Relaxed point defects in Y4Al2O9 (P21/c)

Each is one defect in a periodic cell, named by the atoms that it adds and removes. Nearby atoms may have rearranged, and its site needn't be the most stable one. Unless it was free, the lattice is the bulk crystal's, which may come from another functional.

Be in place of one Al atom (Al15BeO72Y32, charge +3), loosely relaxed in r2SCAN:
120
Lattice="-3.8337 0 -10.5588 7.373 -10.4701 0.0005 -7.373 -10.4701 -0.0005" pbc="T T T"
O -4.395 -2.789 -10.372
O -4.473 -13.159 -10.333
O -1.272 -13.265 -10.139
Y 0.774 -11.782 -9.894
Y -6.393 -11.679 -9.82
Y -2.892 -11.706 -9.628
Y -3.049 -1.169 -9.604
O -8.395 -10.699 -9.491
O -0.982 -10.514 -9.452
O 2.566 -10.381 -9.435
O -4.701 -10.32 -9.447
O -8.409 -7.81 -9.379
O -1.04 -7.743 -9.38
Al -6.783 -7.107 -9.376
Al 0.604 -7.133 -9.362
Al -2.671 -17.625 -9.237
Al -2.681 -7.165 -9.208
O -2.798 -15.913 -8.993
O -6.627 -15.963 -8.785
O -6.658 -5.441 -8.847
O -2.85 -5.513 -8.727
Y -4.686 -14.732 -8.58
Y -4.694 -4.254 -8.509
Y -1.095 -14.587 -8.304
O -6.462 -13.284 -8.186
Y -1.066 -4.187 -8.24
O 1.099 -13.18 -8.102
O -6.259 -7.998 -7.962
O -3.031 -2.819 -7.999
O -3.207 -13.261 -7.887
O 1.102 -8.036 -7.946
O -3.062 -18.453 -7.729
O -3.046 -8.033 -7.719
Y -8.346 -9.345 -7.607
Y -0.971 -9.314 -7.558
Y -4.723 -9.458 -7.32
Y 2.621 -9.461 -7.299
O -6.603 -10.719 -7.153
O -2.778 -10.695 -7.069
O 4.56 -10.726 -7.138
O 0.757 -10.655 -6.885
Al -6.773 -12.38 -6.693
O -1.001 -13 -6.565
Al 0.629 -12.359 -6.616
O -4.628 -15.652 -6.462
Al -2.627 -12.337 -6.519
Al -2.642 -1.895 -6.541
O -1.086 -15.794 -6.394
O -1.035 -5.324 -6.398
O -4.692 -5.144 -6.392
O -1.015 -2.538 -6.438
Y -6.525 -6.512 -6.176
Y 0.893 -6.508 -6.216
Y -2.911 -6.54 -5.995
Y -2.886 -17.044 -5.945
O -0.731 -18.596 -5.717
O -0.753 -8.046 -5.698
O -4.993 -8.018 -5.491
O 2.398 -7.988 -5.47
O -6.155 -12.827 -5.136
O 1.089 -12.917 -5.027
O -2.999 -12.848 -4.894
O -3.167 -2.334 -4.934
Y -4.671 -14.361 -4.556
Y -0.963 -14.343 -4.615
Y -0.935 -3.937 -4.58
Y 2.649 -14.41 -4.37
O -2.785 -5.124 -4.174
Al -1.141 -19.092 -4.098
O -2.779 -18.455 -4.08
O 0.802 -15.749 -4.133
O -2.826 -15.598 -4.071
Al -1.183 -8.591 -4.099
O -2.815 -7.938 -4.073
O 0.884 -5.242 -4.144
Al -4.45 -8.563 -3.928
Al 2.922 -8.48 -3.886
O -4.586 -10.252 -3.553
O -8.368 -10.253 -3.506
O -1.042 -10.237 -3.531
O 2.736 -10.151 -3.461
Y -6.432 -11.51 -3.216
Y 0.883 -11.453 -3.197
Y -2.851 -11.616 -2.984
Y 4.506 -11.587 -3.018
O -0.766 -2.478 -2.865
O -0.844 -12.943 -2.783
O -0.654 -18.123 -2.701
O -4.874 -13.035 -2.674
O -0.633 -7.673 -2.707
O 2.448 -12.897 -2.6
O -4.843 -7.693 -2.445
O 2.629 -7.497 -2.425
Y -2.566 -16.919 -2.3
Y -2.781 -6.361 -2.285
Y 0.79 -6.212 -2.059
Y 0.89 -16.662 -2.004
O 2.817 -15.464 -1.732
O -1.041 -5.018 -1.687
O -1.011 -15.49 -1.542
Be -4.303 -13.67 -1.416
Al -1.142 -3.323 -1.368
Al -1.241 -13.786 -1.287
Al 2.964 -13.809 -1.196
O 4.604 -13.169 -1.21
O -2.9 -13.188 -1.075
O -6.432 -10.578 -1.11
O 0.955 -10.51 -1.108
O -2.778 -10.377 -1.115
O 4.556 -10.387 -1.143
O 2.559 -4.805 -1.005
Y -0.888 -19.695 -0.944
Y -0.885 -9.16 -0.924
Y -4.645 -9.198 -0.727
Y 2.746 -9.132 -0.716
O 4.885 -7.653 -0.409
O -2.517 -7.618 -0.431
O 0.625 -18.195 -0.234
O 0.604 -7.632 -0.23
O 2.257 -3.76 -0.086

Be in place of one Al atom (Al15BeO72Y32, atomic moments summing to 0.8 μB), loosely relaxed in r2SCAN:
120
Lattice="-3.8337 0 -10.5588 7.373 -10.4701 0.0005 -7.373 -10.4701 -0.0005" pbc="T T T"
O -4.452 -13.251 -10.358
O -4.438 -2.793 -10.352
O -8.667 -13.308 -10.162
O -1.295 -13.285 -10.166
Y -6.558 -11.82 -9.906
Y 0.82 -11.798 -9.891
Y -2.936 -11.742 -9.667
Y -2.937 -1.275 -9.663
O -8.375 -10.558 -9.42
O -1.004 -10.549 -9.424
O -4.783 -10.413 -9.435
O 2.59 -10.414 -9.433
Al -6.787 -7.095 -9.357
Al 0.59 -7.085 -9.358
O -8.42 -7.739 -9.342
O -1.044 -7.733 -9.323
Al -2.683 -17.586 -9.219
Al -2.682 -7.124 -9.209
O -2.816 -15.877 -8.985
O -6.645 -15.871 -8.934
O -6.648 -5.427 -8.86
O -2.821 -5.427 -8.901
Y -4.691 -14.718 -8.508
Y -4.693 -4.234 -8.502
Y -1.096 -14.565 -8.287
Y -1.071 -4.099 -8.289
O -6.357 -13.211 -8.107
O 1.015 -13.206 -8.111
O -6.263 -7.995 -7.95
O -3.166 -13.232 -7.893
O 1.125 -7.965 -7.939
O -3.177 -2.757 -7.885
O -3.076 -18.438 -7.733
O -3.084 -7.983 -7.723
Y -8.352 -9.317 -7.551
Y -0.981 -9.318 -7.551
Y -4.753 -9.473 -7.32
Y 2.634 -9.44 -7.297
O -2.791 -10.669 -6.986
O 4.581 -10.659 -6.977
O -6.626 -10.654 -6.893
O 0.755 -10.645 -6.906
Al -6.758 -12.358 -6.621
Al 0.623 -12.348 -6.624
O -1.008 -12.975 -6.489
Al -2.645 -12.334 -6.482
O -1.021 -2.512 -6.49
Al -2.651 -1.856 -6.481
O -1.072 -15.792 -6.418
O -4.663 -15.656 -6.408
O -1.031 -5.331 -6.416
O -4.66 -5.163 -6.394
Y -6.513 -6.503 -6.169
Y 0.91 -6.562 -6.102
Y -2.882 -6.545 -5.955
Y -2.914 -17.097 -5.89
O -0.79 -18.527 -5.676
O -0.763 -8.077 -5.676
O -5.014 -8.022 -5.483
O 2.453 -8.038 -5.435
O -6.217 -12.937 -5.072
O 1.188 -12.876 -5.065
O -3.067 -12.891 -4.879
O -3.099 -2.358 -4.87
Y -0.973 -14.395 -4.621
Y -0.928 -3.92 -4.622
Y -4.698 -14.451 -4.396
Y 2.664 -14.424 -4.365
O 0.814 -15.757 -4.158
O -2.766 -5.138 -4.153
Al -1.216 -19.09 -4.073
O -2.775 -15.631 -4.135
Al -1.203 -8.616 -4.078
O -2.829 -7.952 -4.077
O 0.822 -5.303 -4.14
O -2.844 -18.455 -4.029
Be 3.002 -8.484 -3.987
Al -4.46 -8.582 -3.934
O -8.406 -10.287 -3.582
O -4.583 -10.286 -3.645
O -1.072 -10.282 -3.578
O 2.783 -10.061 -3.591
Y -6.451 -11.477 -3.233
Y 0.861 -11.458 -3.233
Y -2.867 -11.634 -3.006
Y 4.583 -11.631 -2.99
O -0.749 -12.965 -2.832
O -0.753 -2.498 -2.834
O -0.655 -18.194 -2.671
O -0.692 -7.723 -2.663
O -4.957 -12.976 -2.607
O 2.452 -12.86 -2.611
O 2.517 -7.834 -2.521
O -4.84 -7.725 -2.44
Y -2.752 -16.904 -2.297
Y -2.751 -6.382 -2.281
Y 0.851 -16.706 -2.051
Y 0.862 -6.283 -2.076
O 2.799 -15.462 -1.78
O -1.021 -15.532 -1.659
O 2.8 -5.089 -1.708
O -0.997 -5.064 -1.646
Al -1.152 -13.834 -1.35
Al -1.138 -3.364 -1.346
Al -4.424 -13.885 -1.204
Al 2.951 -13.812 -1.221
O -2.792 -13.225 -1.236
O 4.6 -13.209 -1.22
O 0.957 -10.527 -1.152
O 4.531 -10.399 -1.15
O -6.423 -10.538 -1.129
O -2.83 -10.402 -1.136
Y -0.895 -19.675 -0.877
Y -0.906 -9.202 -0.88
Y -4.652 -9.146 -0.657
Y 2.73 -9.122 -0.654
O 4.823 -7.67 -0.403
O -2.535 -7.644 -0.404
O 0.616 -18.17 -0.212
O 0.63 -7.696 -0.211

Be in place of one Al atom (Al15BeO72Y32, charge +2, atomic moments summing to 0.9 μB), loosely relaxed in r2SCAN:
120
Lattice="-3.8337 0 -10.5588 7.373 -10.4701 0.0005 -7.373 -10.4701 -0.0005" pbc="T T T"
O -4.391 -2.821 -10.361
O -4.461 -13.249 -10.324
O -8.651 -13.307 -10.169
O -1.305 -13.258 -10.188
Y -6.547 -11.797 -9.904
Y 0.776 -11.796 -9.9
Y -2.943 -11.728 -9.658
Y -2.903 -1.292 -9.722
O 2.586 -10.435 -9.505
O -8.368 -10.552 -9.433
O -1.011 -10.538 -9.4
O -4.773 -10.402 -9.411
O -8.445 -7.742 -9.311
Al -6.806 -7.093 -9.341
Al 0.648 -7.124 -9.275
Al -2.718 -17.612 -9.194
O -0.996 -7.744 -9.214
Al -2.642 -7.122 -9.155
O -6.643 -5.427 -8.855
O -2.803 -5.427 -8.868
O -2.812 -15.916 -8.828
O -6.633 -15.943 -8.691
Y -4.681 -14.696 -8.482
Y -4.682 -4.23 -8.518
Y -1.062 -14.533 -8.322
Y -1.1 -4.051 -8.282
O -6.366 -13.21 -8.105
O 1.018 -13.221 -8.138
O -3.183 -13.221 -7.883
O -6.264 -8 -7.945
O -3.148 -2.755 -7.905
O 1.219 -7.992 -7.842
O -3.134 -18.463 -7.69
O -3.068 -7.982 -7.679
Y 2.661 -9.605 -7.485
Y -0.987 -9.357 -7.486
Y -8.331 -9.336 -7.548
Y -4.749 -9.466 -7.295
O -2.796 -10.662 -6.952
O 0.774 -10.695 -7.007
O 4.598 -10.675 -7.013
O -6.619 -10.656 -6.85
Al -6.748 -12.367 -6.605
Al 0.626 -12.375 -6.641
O -1.014 -12.958 -6.524
Al -2.652 -12.333 -6.469
O -1.013 -2.517 -6.46
Al -2.638 -1.862 -6.488
O -4.642 -15.729 -6.355
O -0.988 -15.711 -6.433
O -1.079 -5.292 -6.401
O -4.664 -5.124 -6.386
Y 0.773 -6.384 -6.266
Y -6.484 -6.48 -6.182
Y -2.727 -16.925 -6.035
Y -2.946 -6.508 -5.949
O -0.803 -18.46 -5.705
O -0.616 -8.067 -5.632
O -4.979 -7.966 -5.482
O -6.2 -12.972 -5.064
O 1.133 -12.893 -5.053
O 2.122 -8.991 -4.991
O -3.044 -12.908 -4.863
O -3.109 -2.335 -4.875
Y -0.936 -14.336 -4.627
Y -0.923 -3.923 -4.583
Y -4.675 -14.463 -4.344
Y 2.661 -14.405 -4.341
O -2.964 -18.436 -4.226
O 0.809 -15.749 -4.157
O -2.716 -15.636 -4.156
O 0.831 -5.35 -4.19
Al -1.294 -19.051 -4.133
O 2.537 -9.986 -4.099
Al -1.164 -8.602 -4.058
O -2.788 -7.927 -4.09
O -2.777 -5.115 -4.144
Al -4.428 -8.55 -3.94
O -4.57 -10.255 -3.678
Be 3.053 -8.407 -3.709
O -1.069 -10.296 -3.645
O -8.442 -10.239 -3.609
Y -6.433 -11.428 -3.285
Y 0.789 -11.5 -3.196
Y 4.678 -11.71 -2.981
Y -2.878 -11.598 -3.014
O -0.723 -12.981 -2.792
O -0.758 -2.451 -2.823
O -0.79 -18.147 -2.709
O -4.952 -12.902 -2.612
O 2.522 -12.747 -2.627
O -0.661 -7.742 -2.623
O 2.596 -7.758 -2.419
O -4.835 -7.701 -2.45
Y -2.75 -16.841 -2.273
Y -2.755 -6.361 -2.283
Y 0.834 -16.7 -2.088
Y 0.873 -6.269 -2.066
O 2.748 -15.395 -1.85
O 2.798 -5.008 -1.798
O -0.979 -5.045 -1.719
O -1.024 -15.536 -1.58
Al -1.159 -13.837 -1.312
Al -1.114 -3.367 -1.341
Al -4.422 -13.83 -1.228
Al 2.945 -13.766 -1.247
O -2.785 -13.197 -1.24
O 4.62 -13.228 -1.202
O -6.425 -10.509 -1.167
O 0.955 -10.488 -1.165
O 4.492 -10.375 -1.211
O -2.809 -10.371 -1.141
Y -0.904 -19.653 -0.938
Y -0.904 -9.161 -0.819
Y -4.642 -9.126 -0.657
Y 2.724 -9.085 -0.571
O -2.554 -7.612 -0.397
O 4.838 -7.646 -0.347
O 0.594 -18.148 -0.214
O 0.699 -7.685 -0.174

Be in place of one Al atom (Al31BeO144Y64, charge -1), relaxed in r2SCAN:
240
Lattice="3.5393 -10.4701 -10.5583 -3.5393 -10.4701 10.5583 -11.2067 0 -10.5593" pbc="T T T"
Y -8.569 -9.474 -17.899
O -6.625 -10.637 -17.47
Al -6.484 -12.325 -17.066
O -8.829 -8.023 -16.034
O -6.902 -12.893 -15.46
Y -8.541 -14.439 -14.952
Al -5.03 -8.602 -14.63
O -6.66 -7.955 -14.587
Al -8.294 -8.571 -14.473
O -8.429 -10.275 -14.186
O -1.055 -10.293 -14.223
O -4.889 -10.276 -14.139
Y -2.93 -11.47 -13.81
Y -6.692 -11.619 -13.584
O -4.593 -12.974 -13.413
O -8.779 -12.947 -13.179
O -4.465 -7.728 -13.229
O -8.698 -7.709 -12.986
Y -6.636 -6.314 -12.798
Y -10.352 -16.708 -12.608
Y -10.327 -6.179 -12.574
O -8.402 -4.904 -12.396
O -8.398 -15.512 -12.264
Al -4.984 -13.823 -11.92
Al -8.254 -13.844 -11.77
O -6.619 -13.205 -11.797
Be -8.21 -3.318 -11.842
O -10.263 -10.535 -11.686
O -2.889 -10.536 -11.696
O -6.67 -10.397 -11.703
O 0.705 -10.392 -11.699
Y -4.736 -9.197 -11.468
Y -8.491 -9.136 -11.22
Y -1.118 -9.14 -11.215
O -6.386 -7.658 -10.966
O -10.602 -18.152 -10.766
O -10.595 -7.702 -10.758
O -3.224 -7.702 -10.76
O -4.447 -13.244 -10.367
O -8.618 -2.837 -10.257
O -8.669 -13.281 -10.168
O -1.305 -13.292 -10.162
Y -6.557 -11.803 -9.914
Y 0.83 -11.801 -9.905
Y -10.264 -1.333 -9.78
Y -10.315 -11.739 -9.666
Y -2.939 -11.734 -9.676
Al -6.794 -17.563 -9.359
O -8.377 -10.546 -9.423
O -1.004 -10.547 -9.419
O -4.788 -10.409 -9.433
O 2.605 -10.421 -9.443
Al -6.786 -7.107 -9.358
O -8.428 -18.203 -9.331
O -8.426 -7.736 -9.327
O -1.051 -7.735 -9.332
Al -10.063 -17.582 -9.212
Al -10.064 -7.126 -9.208
Al -2.687 -7.118 -9.212
O -10.207 -5.42 -8.959
O -10.193 -15.877 -8.945
O -6.647 -15.89 -8.881
O -2.823 -15.887 -8.944
O -6.631 -5.444 -8.857
O -2.819 -5.414 -8.946
Y -4.695 -14.702 -8.521
Y -4.695 -4.232 -8.527
Y -8.454 -4.075 -8.383
Y -8.461 -14.55 -8.299
Y -1.09 -14.554 -8.295
O -6.357 -13.202 -8.123
O 1.011 -13.211 -8.114
O -6.355 -2.731 -8.133
O -6.265 -18.455 -7.951
O -6.265 -8.006 -7.951
O -10.544 -13.225 -7.893
O -3.182 -13.224 -7.893
O 1.11 -7.991 -7.948
O -10.542 -2.738 -7.931
O -10.463 -18.437 -7.729
O -10.458 -7.976 -7.718
O -3.083 -7.97 -7.723
Y -8.365 -19.8 -7.541
Y -8.358 -9.329 -7.545
Y -0.972 -9.316 -7.545
Y -12.127 -9.474 -7.313
Y -4.744 -9.472 -7.325
O -10.174 -10.669 -6.973
O -2.79 -10.66 -6.973
O 0.756 -10.651 -6.902
O -6.62 -10.648 -6.899
Al -6.753 -12.352 -6.633
Al 0.617 -12.353 -6.629
Al -6.759 -1.88 -6.647
O -8.39 -12.964 -6.512
O -1.018 -12.972 -6.508
Al -10.033 -12.34 -6.471
Al -2.652 -12.33 -6.484
O -8.441 -5.307 -6.451
O -8.392 -2.501 -6.538
O -8.433 -15.784 -6.437
O -1.072 -15.782 -6.422
O -12.027 -15.66 -6.395
O -4.66 -15.643 -6.417
O -1.063 -5.313 -6.425
O -12.027 -5.163 -6.413
O -4.656 -5.171 -6.413
Y -6.509 -16.979 -6.166
Y -6.508 -6.495 -6.188
Y 0.882 -6.501 -6.151
Y -10.265 -17.034 -5.927
Y -2.895 -17.044 -5.938
Y -10.25 -6.557 -5.94
Y -2.883 -6.565 -5.933
O -8.153 -18.52 -5.678
O -8.146 -8.051 -5.683
O -0.776 -8.052 -5.677
O -4.993 -18.481 -5.486
O -12.369 -7.997 -5.489
O -4.992 -8.007 -5.488
O -6.207 -12.928 -5.086
O 1.153 -12.926 -5.075
O -6.229 -2.468 -5.093
O -10.436 -12.916 -4.872
O -3.06 -12.891 -4.879
O -3.079 -2.418 -4.884
Y -8.326 -3.896 -4.661
Y -8.329 -14.371 -4.638
Y -0.959 -14.376 -4.623
Y -0.947 -3.903 -4.629
Y -4.71 -14.441 -4.391
Y -4.714 -3.972 -4.393
O -6.552 -15.771 -4.154
O 0.817 -15.767 -4.159
Y -12.074 -14.446 -4.213
O -6.566 -5.302 -4.164
O -2.822 -18.442 -4.056
O -10.113 -15.639 -4.147
O -2.776 -15.632 -4.144
Al -8.564 -8.619 -4.079
Al -1.178 -8.595 -4.065
O -10.196 -7.964 -4.063
O 0.794 -5.308 -4.138
O -10.142 -5.153 -4.146
O -2.779 -5.159 -4.139
O -2.821 -7.971 -4.049
Al -4.459 -19.059 -3.935
Al -11.831 -8.585 -3.941
Al -4.459 -8.588 -3.936
O -11.97 -10.288 -3.703
O -4.59 -10.293 -3.669
O -8.415 -10.282 -3.58
O -1.039 -10.265 -3.564
Y -6.475 -11.475 -3.238
Y 0.907 -11.468 -3.23
Y -10.278 -11.663 -2.993
Y -2.861 -11.618 -3.013
Y -2.853 -1.145 -3.02
O -8.107 -12.991 -2.842
O -0.755 -12.968 -2.834
O -0.768 -2.504 -2.84
O -0.661 -18.181 -2.674
O -8.045 -7.714 -2.67
O -0.654 -7.692 -2.661
O -12.298 -12.895 -2.555
O -4.938 -12.946 -2.618
O -4.969 -2.483 -2.62
O -12.224 -7.732 -2.45
O -4.846 -18.207 -2.443
O -4.861 -7.74 -2.447
Y -2.753 -16.858 -2.269
Y -10.121 -6.387 -2.275
Y -2.75 -6.389 -2.266
Y -6.524 -6.244 -2.054
Y -6.521 -16.71 -2.048
O -4.561 -15.512 -1.704
O -4.573 -5.045 -1.7
O -8.384 -15.543 -1.603
O -1.018 -15.523 -1.632
O -8.391 -5.06 -1.612
O -1.039 -5.061 -1.604
Al -8.563 -13.837 -1.363
Al -1.171 -3.357 -1.357
Al -1.15 -13.822 -1.343
O -10.197 -13.246 -1.288
Al -4.421 -13.845 -1.208
O -2.786 -13.204 -1.224
Al -4.435 -3.374 -1.211
O -2.804 -2.728 -1.241
O -13.796 -10.506 -1.146
O -6.43 -10.539 -1.132
O -10.226 -10.387 -1.148
O -2.84 -10.395 -1.138
Y -0.896 -19.673 -0.892
Y -8.289 -9.22 -0.888
Y -0.901 -9.196 -0.9
Y -12.027 -9.128 -0.651
Y -4.665 -9.142 -0.656
O -2.543 -18.122 -0.4
O -9.921 -7.655 -0.404
O -2.548 -7.659 -0.399
O -6.769 -7.7 -0.206
O -8.013 -13.253 0.187
O -0.615 -13.247 0.209
O -0.654 -2.786 0.199
O -4.84 -13.288 0.395
Y -10.168 -11.9 0.562
Y -2.725 -11.802 0.658
Y -6.503 -11.744 0.88
O -11.93 -10.553 1.138
O -4.552 -10.552 1.141
O -8.335 -10.416 1.119
O -0.954 -10.408 1.134
Al -2.955 -17.562 1.204
O -4.596 -7.739 1.229
Al -2.96 -7.102 1.204
Al -6.233 -7.122 1.345
O -2.814 -15.891 1.689
O -2.817 -5.435 1.706
Y -0.862 -4.229 2.039
Y -0.861 -14.708 2.08
Y -4.628 -14.553 2.264
O -2.525 -13.204 2.451
O -2.434 -8.001 2.611
O -6.717 -13.228 2.662
O -6.629 -7.975 2.833
Y -4.528 -9.331 3.016
Y -8.302 -9.48 3.213
O -6.342 -10.663 3.587
O -2.789 -10.66 3.677
O -10.17 -10.636 3.707
Al -2.912 -12.367 3.954
O -4.557 -12.969 4.053
Al -6.194 -12.332 4.073
Y -2.672 -6.498 4.378
O -4.314 -8.05 4.875
O -2.388 -12.965 5.504
Al -4.726 -8.615 6.48
O -4.591 -10.281 6.974
Y -2.602 -11.493 7.332

Ni in place of one Al atom (Al15NiO72Y32, charge -1, atomic moments summing to 1.9 μB), loosely relaxed in r2SCAN:
120
Lattice="-3.8337 0 -10.5588 7.373 -10.4701 0.0005 -7.373 -10.4701 -0.0005" pbc="T T T"
O -4.409 -2.785 -10.365
O -4.402 -13.294 -10.349
O -1.282 -13.282 -10.161
O -8.571 -13.151 -9.953
Y -6.616 -11.828 -9.917
Y 0.814 -11.795 -9.899
Y -2.949 -11.754 -9.672
Y -2.911 -1.261 -9.664
O -1.009 -10.551 -9.413
O -8.389 -10.479 -9.416
O -4.773 -10.405 -9.425
O 2.585 -10.405 -9.434
Al -6.781 -7.084 -9.353
Al 0.59 -7.1 -9.356
O -8.42 -7.703 -9.337
O -1.05 -7.733 -9.331
Al -2.686 -17.58 -9.211
Al -2.686 -7.112 -9.22
O -2.798 -5.4 -8.976
O -2.809 -15.88 -8.928
O -6.628 -5.42 -8.852
O -6.639 -15.908 -8.84
Y -4.68 -14.699 -8.49
Y -4.675 -4.227 -8.52
Y -1.08 -14.544 -8.296
Y -1.065 -4.075 -8.277
O -6.303 -13.2 -8.084
O 1.022 -13.207 -8.125
O 1.11 -8.009 -7.957
O -3.153 -13.225 -7.886
O -6.265 -7.992 -7.948
O -3.222 -2.731 -7.863
O -3.081 -18.446 -7.731
O -3.089 -7.961 -7.731
Y -8.349 -9.308 -7.542
Y -0.979 -9.322 -7.544
Y -4.748 -9.476 -7.33
Y 2.631 -9.472 -7.327
O -2.794 -10.658 -6.954
O 0.757 -10.652 -6.912
O -6.622 -10.647 -6.87
O 4.59 -10.644 -6.945
Al -6.74 -12.358 -6.609
Al 0.633 -12.353 -6.634
O -1.002 -12.962 -6.511
Al -2.644 -12.332 -6.469
O -1.015 -2.494 -6.522
Al -2.648 -1.849 -6.473
O -1.045 -15.776 -6.437
O -4.647 -15.669 -6.4
O -1.074 -5.32 -6.419
O -4.645 -5.173 -6.414
Y -6.499 -6.494 -6.175
Y 0.873 -6.499 -6.179
Y -2.875 -17.024 -5.947
Y -2.876 -6.573 -5.928
O -0.769 -18.509 -5.677
O -0.779 -8.06 -5.682
O -4.99 -7.998 -5.491
O 2.369 -8.03 -5.489
O -6.241 -12.974 -5.062
O 1.178 -12.925 -5.086
O -3.037 -12.921 -4.875
O -3.046 -2.426 -4.873
Y -0.957 -14.361 -4.629
Y -0.943 -3.9 -4.635
Y 2.677 -14.437 -4.391
Y -4.693 -14.47 -4.259
O 0.83 -15.765 -4.153
O -2.714 -15.653 -4.174
O 0.769 -5.331 -4.187
Al -1.187 -19.084 -4.08
O -2.827 -18.45 -4.061
Al -1.195 -8.635 -4.082
O -2.824 -7.975 -4.059
O -2.777 -5.163 -4.137
Al -4.465 -8.576 -3.937
Al 2.916 -8.618 -3.946
O -4.601 -10.273 -3.675
O 2.79 -10.323 -3.688
O -8.431 -10.28 -3.577
O -1.034 -10.297 -3.587
Y -6.443 -11.483 -3.242
Y 0.903 -11.484 -3.23
Y -2.905 -11.666 -2.973
Y 4.523 -11.629 -3.013
O -0.726 -12.999 -2.832
O -0.751 -2.505 -2.834
O -0.644 -18.191 -2.679
O -4.896 -12.876 -2.695
O -0.683 -7.734 -2.671
O 2.445 -12.953 -2.613
O 2.497 -7.798 -2.451
O -4.856 -7.713 -2.451
Y -2.77 -16.851 -2.296
Y -2.746 -6.393 -2.269
Y 0.844 -6.262 -2.091
O 2.765 -5.094 -2.062
Y 0.838 -16.693 -2.047
O 2.811 -15.515 -1.693
O -1.047 -15.534 -1.617
O -1.017 -5.065 -1.621
Al -1.172 -13.825 -1.336
Al -1.136 -3.361 -1.348
Al 2.963 -13.848 -1.202
O 4.601 -13.209 -1.213
O -2.764 -13.126 -1.198
Ni -4.527 -13.917 -1.112
O -6.431 -10.522 -1.126
O 0.946 -10.543 -1.128
O 4.537 -10.394 -1.138
O -2.851 -10.35 -1.139
Y -0.9 -19.666 -0.902
Y -0.911 -9.214 -0.886
Y -4.658 -9.12 -0.656
Y 2.709 -9.142 -0.651
O -2.53 -7.638 -0.395
O 4.82 -7.646 -0.409
O 0.6 -18.15 -0.202
O 0.616 -7.702 -0.209

Ni in place of one Al atom (Al15NiO72Y32, charge +1, atomic moments summing to 1.9 μB), loosely relaxed in r2SCAN:
120
Lattice="-3.8337 0 -10.5588 7.373 -10.4701 0.0005 -7.373 -10.4701 -0.0005" pbc="T T T"
O -4.44 -2.793 -10.358
O -4.468 -13.226 -10.336
O -8.67 -13.3 -10.158
O -1.308 -13.288 -10.165
Y -6.555 -11.804 -9.904
Y 0.822 -11.824 -9.904
Y -2.924 -1.283 -9.685
Y -2.943 -11.739 -9.639
O 2.59 -10.426 -9.464
O -8.377 -10.551 -9.432
O -0.99 -10.57 -9.396
O -4.787 -10.402 -9.422
O -8.417 -7.739 -9.365
Al -6.783 -7.095 -9.36
O -1.028 -7.762 -9.29
Al 0.604 -7.107 -9.333
Al -2.683 -17.6 -9.233
Al -2.664 -7.13 -9.198
O -2.819 -15.908 -8.885
O -6.641 -5.428 -8.862
O -2.808 -5.429 -8.924
O -6.647 -15.911 -8.828
Y -4.698 -14.707 -8.514
Y -4.684 -4.245 -8.512
Y -1.077 -14.55 -8.302
Y -1.085 -4.086 -8.289
O -6.363 -13.208 -8.111
O 1.023 -13.217 -8.112
O -3.18 -13.243 -7.885
O -6.277 -7.996 -7.943
O 1.143 -7.996 -7.92
O -3.167 -2.767 -7.899
O -3.068 -18.467 -7.75
O -3.084 -7.98 -7.715
Y -8.349 -9.321 -7.565
Y -0.968 -9.34 -7.519
Y 2.655 -9.521 -7.398
Y -4.755 -9.47 -7.317
O -2.8 -10.673 -7.003
O 4.593 -10.68 -7.005
O -6.629 -10.654 -6.878
O 0.777 -10.662 -6.909
Al -6.759 -12.361 -6.619
Al 0.625 -12.36 -6.623
O -1.017 -12.961 -6.515
Al -2.656 -12.334 -6.484
O -1.019 -2.522 -6.487
Al -2.648 -1.871 -6.489
O -1.037 -15.759 -6.427
O -4.665 -15.652 -6.398
O -1.052 -5.322 -6.41
O -4.656 -5.17 -6.399
Y -6.499 -6.498 -6.174
Y 0.843 -6.486 -6.192
Y -2.855 -16.977 -6.017
Y -2.893 -6.563 -5.941
O -0.814 -18.504 -5.686
O -0.737 -8.062 -5.666
O 2.473 -8.073 -5.56
O -4.992 -8.005 -5.48
O -6.223 -12.946 -5.067
O 1.135 -12.932 -5.058
O -3.07 -12.882 -4.879
O -3.092 -2.395 -4.883
Y -0.948 -14.359 -4.631
Y -0.938 -3.92 -4.613
Y -4.695 -14.439 -4.381
Y 2.664 -14.434 -4.378
O 0.813 -15.767 -4.154
O 0.835 -5.335 -4.152
Al -1.219 -19.067 -4.091
O -2.855 -18.294 -4.083
O -2.753 -15.604 -4.142
Al -1.179 -8.618 -4.071
O -2.809 -7.96 -4.051
O -2.771 -5.152 -4.144
Al -4.448 -8.58 -3.934
Ni 2.898 -8.548 -3.933
O -4.591 -10.282 -3.654
O 2.705 -10.261 -3.698
O -8.462 -10.253 -3.577
O -1.065 -10.293 -3.595
Y -6.463 -11.463 -3.252
Y 0.847 -11.497 -3.209
Y 4.542 -11.663 -2.999
Y -2.874 -11.623 -3.011
O -0.758 -12.979 -2.819
O -0.78 -2.473 -2.841
O -0.719 -18.157 -2.686
O -0.622 -7.737 -2.667
O -4.969 -12.946 -2.606
O 2.448 -12.9 -2.615
O 2.631 -7.75 -2.372
O -4.847 -7.723 -2.448
Y -2.762 -6.381 -2.272
Y -2.714 -16.804 -2.233
Y 0.857 -16.704 -2.062
Y 0.836 -6.228 -2.031
O 2.793 -15.488 -1.746
O -0.999 -5.048 -1.665
O 2.797 -5.047 -1.719
O -0.992 -15.521 -1.568
Al -1.143 -3.352 -1.352
Al -1.154 -13.818 -1.326
Al -4.434 -13.849 -1.206
Al 2.94 -13.831 -1.212
O -2.797 -13.217 -1.231
O 4.589 -13.226 -1.22
O 4.525 -10.407 -1.153
O -6.432 -10.532 -1.15
O 0.95 -10.533 -1.12
O -2.822 -10.392 -1.141
Y -0.908 -19.675 -0.903
Y -0.898 -9.197 -0.867
Y -4.656 -9.151 -0.671
Y 2.732 -9.174 -0.591
O 4.85 -7.654 -0.379
O -2.51 -7.632 -0.405
O 0.613 -18.166 -0.23
O 0.664 -7.7 -0.209
